Relaxed structures from a DFT study of the aqueous cleavage of the Si-Si bond of Si(OH)3-SiH3 (a cluster model of silicon) by HF2⁻; 1 further explicit water

They can include metastable forms and fragments. Learned potentials proposed many of the starting structures.

The reactants' complex (2 F, 9 H, 4 O and 2 Si atoms, charge -1, singlet), relaxed in B3LYP-D4 in a continuum of water:
17
pbc="F F F"
O 1.698 -1.202 0.059
Si 0.692 -0.658 -1.117
O -0.774 -1.389 -1.122
O 1.339 -1.14 -2.559
Si 0.451 1.674 -0.969
F -0.993 -0.037 2.86
F 1.235 -0.363 2.475
O -2.498 -0.48 0.718
H 1.545 -0.889 0.992
H 0.104 -0.195 2.674
H 2.275 -0.949 -2.721
H 1.762 2.357 -1.143
H -0.476 2.181 -2.017
H -0.097 2.065 0.358
H -1.442 -1.068 -0.455
H -2.859 0.377 0.443
H -1.959 -0.285 1.525

The products' complex (2 F, 9 H, 4 O and 2 Si atoms, charge -1, singlet), relaxed in B3LYP-D4 in a continuum of water:
17
pbc="F F F"
O 1.013 1.587 -0.17
Si 1.901 0.249 0.059
O 2.557 -0.269 -1.345
O 1.133 -0.925 0.84
Si -1.606 -1.212 -1.436
F -0.541 -0.382 2.54
F 3.227 0.674 0.887
O -1.048 1.886 1.49
H 0.224 1.751 0.426
H -0.935 0.999 1.956
H -1.443 -2.447 -0.632
H -1.952 -0.075 -0.552
H -0.346 -0.918 -2.162
H -2.695 -1.412 -2.425
H 1.96 -0.593 -2.035
H -1.872 1.803 0.987
H 0.423 -0.713 1.572

An intermediate (2 F, 9 H, 4 O and 2 Si atoms, charge -1, singlet), relaxed in B3LYP-D4 in a continuum of water:
17
pbc="F F F"
O 0.213 1.343 1.008
Si -0.856 0.095 0.599
O -0.751 0.545 -1.147
O -2.493 0.483 0.57
Si -0.052 -2.077 0.192
F 1.169 0.316 -2.529
F -0.971 -0.376 2.298
O 2.624 1.436 -0.405
H 0.381 1.395 1.961
H -1.168 1.394 -1.367
H -2.924 0.365 1.429
H -1.058 -3.085 0.638
H 0.275 -2.399 -1.225
H 1.181 -2.338 0.989
H 0.312 0.409 -1.914
H 1.811 1.444 0.147
H 2.307 1.051 -1.245
